Relaxed structures: In0.375Ga0.625As0.875Sb0.125/In0.125Al0.625Ga0.25As0.5Sb0.5 on InP(001)

Each layer is strained to the substrate's lattice, and an alloy is one quasirandom cell.

Bulk In0.125Al0.625Ga0.25As0.5Sb0.5, strained in its (001) plane (10 Al, 8 As, 4 Ga, 2 In and 8 Sb atoms), relaxed in r2SCAN+rVV10:
32
Lattice="8.3226 0 0 0 8.3226 0 0 0 12.0327" pbc="T T T"
Ga 8.321 8.319 0.521
Ga 4.184 0.117 0.608
Al 0.088 4.167 0.61
Al 4.057 4.062 0.718
As 2.05 4.205 2.085
Sb 2.064 8.28 2.112
Sb 6.281 0.05 2.187
Sb 6.255 4.123 2.176
Al 2.099 6.109 3.609
In 2.001 2.192 3.743
Al 6.21 6.237 3.733
Al 6.343 2.104 3.859
Sb 0.034 6.123 5.228
As 8.269 2.228 5.333
Sb 4.111 6.203 5.333
Sb 4.209 2.1 5.413
In 0.082 0.084 6.78
Al 8.318 4.083 6.913
Ga 4.049 8.301 6.915
Al 4.165 4.167 7.03
As 2.045 4.133 8.343
As 2.114 0.023 8.414
Sb 6.185 0.007 8.419
As 6.281 4.13 8.354
Al 1.994 6.229 9.707
Ga 2.083 2.091 9.798
Al 6.357 6.108 9.802
Al 6.239 2.195 9.892
As 0.029 2.111 11.221
As 4.133 2.138 11.229
As 0.036 6.209 11.208
Sb 4.154 6.213 11.233

A superlattice of the two layers (15 Al, 32 As, 21 Ga, 12 In and 16 Sb atoms), relaxed in r2SCAN:
96
Lattice="8.3226 0 0 0 8.3226 0 0 0 35.6341" pbc="T T T"
In 0.02 0.035 0.83
In 8.319 4.123 0.85
Ga 4.163 4.16 0.883
In 4.13 8.297 0.896
As 2.176 4.143 2.344
As 6.144 4.162 2.32
As 6.253 0.003 2.403
As 2.06 0.018 2.476
Ga 6.208 2.107 3.717
Ga 2.102 6.206 3.738
Ga 6.227 6.22 3.685
Ga 2.117 2.119 3.802
As 8.294 6.144 5.016
As 8.284 2.186 5.074
As 4.196 6.242 5.093
As 4.205 2.078 5.178
Ga 4.247 4.198 6.497
Ga 8.22 4.197 6.49
Ga 4.247 8.282 6.512
In 8.24 8.299 6.517
As 6.232 4.252 7.942
Sb 2.071 4.231 7.954
Sb 2.186 8.247 8.087
As 6.133 8.226 8.062
In 6.195 2.118 9.484
Ga 6.197 6.198 9.476
In 2.116 2.126 9.705
Ga 2.11 6.191 9.652
As 8.275 6.236 10.872
As 4.198 6.126 11.005
As 8.256 2.08 11.077
As 4.222 2.201 11.202
In 8.297 4.218 12.544
In 4.195 8.278 12.544
In 8.282 8.262 12.542
Ga 4.19 4.212 12.586
As 2.167 4.201 14.01
As 6.158 4.202 14.06
As 2.077 8.305 14.071
As 6.238 8.311 14.158
Ga 2.091 2.098 15.366
Ga 6.23 2.124 15.427
Ga 2.108 6.246 15.427
Ga 6.216 6.227 15.468
As 0.02 2.122 16.762
As 4.138 2.105 16.778
As 0.006 6.221 16.769
As 4.156 6.254 16.836
Ga 4.172 0.042 18.149
Ga 8.317 0.003 18.082
Al 0.066 4.18 18.173
Al 4.085 4.162 18.171
As 2.081 4.232 19.569
Sb 6.27 0.043 19.725
Sb 6.23 4.144 19.706
Sb 2.062 8.274 19.657
Al 2.101 6.101 21.132
In 2.035 2.219 21.234
Al 6.214 6.241 21.271
Al 6.327 2.111 21.368
Sb 0.041 6.12 22.748
As 8.281 2.238 22.809
Sb 4.213 2.106 22.934
Sb 4.111 6.204 22.853
In 0.085 0.098 24.271
Al 8.321 4.075 24.411
Ga 4.048 8.303 24.423
Al 4.168 4.17 24.542
As 2.044 4.131 25.839
As 6.288 4.126 25.849
As 2.113 0.024 25.911
Sb 6.19 0.006 25.916
Al 1.997 6.226 27.197
Ga 2.086 2.092 27.289
Al 6.363 6.102 27.292
Al 6.245 2.195 27.383
As 0.033 2.104 28.705
As 4.137 2.148 28.71
As 0.042 6.206 28.692
Sb 4.157 6.195 28.719
Ga 8.32 8.312 30.037
Ga 4.191 0.117 30.092
Al 0.103 4.161 30.112
Al 4.058 4.053 30.256
As 2.038 4.181 31.618
Sb 2.083 8.27 31.598
Sb 6.266 0.043 31.684
Sb 6.286 4.108 31.678
Al 2.106 6.113 33.104
Al 6.215 6.224 33.217
In 1.977 2.149 33.267
Al 6.366 2.09 33.359
Sb 0.036 6.229 34.702
Sb 4.123 6.14 34.802
As 8.258 2.088 34.866
Sb 4.224 2.156 34.876
